Relaxed structures: Zn0.4375Cd0.5625Se/Zn0.1875Mg0.8125Se0.75Te0.25 on InP(001)

Each layer is strained to the substrate's lattice, and an alloy is one quasirandom cell.

A superlattice of the two layers (Cd14Mg19Se42Te6Zn15), relaxed in r2SCAN:
96
Lattice="8.3226 0 0 0 8.3226 0 0 0 36.2561" pbc="T T T"
Zn 0.021 0.036 0.538
Zn 0.029 4.127 0.597
Cd 4.144 8.291 0.644
Cd 4.106 4.192 0.759
Se 6.383 0 2.009
Se 1.943 0.102 2.092
Se 6.387 4.163 2.076
Se 1.905 4.062 2.195
Zn 2.001 2.043 3.603
Cd 1.997 6.28 3.637
Cd 6.299 2.055 3.652
Cd 6.336 6.27 3.651
Se 4.024 2.07 5.004
Se 4.162 6.238 5.142
Se 0.124 1.95 5.189
Se 0.008 6.358 5.356
Zn 0.036 0.043 6.746
Cd 4.103 0.039 6.707
Cd 0.04 4.102 6.701
Cd 4.095 4.107 6.697
Se 6.344 0.122 8.133
Se 6.239 4.043 8.238
Se 1.959 -0.001 8.274
Se 2.058 4.16 8.378
Zn 6.315 2.052 9.644
Cd 6.316 6.274 9.649
Zn 2.021 2.053 9.66
Zn 2.01 6.268 9.674
Se 4.17 2.032 10.872
Se 4.051 6.268 11.001
Se 0.003 2.065 11.115
Se 0.117 6.254 11.241
Zn 0.031 4.122 12.523
Cd 4.126 4.104 12.483
Zn 0.038 0.038 12.567
Cd 4.111 0.04 12.577
Se 6.339 4.16 13.917
Se 1.981 4.03 14.023
Se 6.347 8.317 13.962
Se 1.965 0.117 14.105
Zn 2.04 2.111 15.55
Cd 6.276 2.09 15.55
Cd 2.059 6.199 15.519
Cd 6.274 6.225 15.555
Se 4.046 2.115 16.99
Se 0.113 2.119 17.068
Se 4.154 6.207 17.133
Se 0.017 6.2 17.179
Mg 0.114 0.025 18.522
Mg 4.043 0.044 18.496
Mg 4.158 4.112 18.62
Mg 0.006 4.128 18.65
Te 6.243 0.026 20.133
Se 2.078 0.051 20.124
Se 2.082 4.138 20.123
Se 6.247 4.127 20.146
Zn 2.01 2.102 21.503
Zn 6.329 2.16 21.624
Mg 2.084 6.253 21.586
Mg 6.245 6.126 21.766
Se 0.055 2.105 23.021
Te 4.122 2.106 23.052
Se 0.072 6.237 23.163
Se 4.095 6.242 23.164
Mg 0.13 0.047 24.592
Mg 0.14 4.131 24.612
Mg 4.031 4.252 24.739
Mg 4.042 8.257 24.722
Se 2.054 0.058 26.321
Se 2.053 4.12 26.322
Te 6.276 4.173 26.261
Te 6.279 8.309 26.259
Zn 2.089 2.101 27.747
Mg 2.077 6.238 27.783
Mg 6.233 2.078 27.987
Mg 6.24 6.243 28.031
Se 0.127 2.102 29.272
Se 4.035 2.104 29.308
Se 0.077 6.216 29.368
Se 4.084 6.218 29.406
Mg 0.156 0.022 30.748
Mg 4.009 0.034 30.82
Mg 0.047 4.132 30.841
Mg 4.117 4.123 30.915
Se 6.286 4.128 32.338
Se 2.04 0.045 32.443
Te 6.283 0.013 32.359
Se 2.037 4.136 32.418
Zn 1.944 2.104 33.81
Zn 6.394 2.166 33.821
Mg 2.036 6.24 33.9
Mg 6.297 6.105 33.988
Te 4.162 2.126 35.188
Se 4.138 6.202 35.318
Se 0.013 2.109 35.366
Se 0.041 6.22 35.515
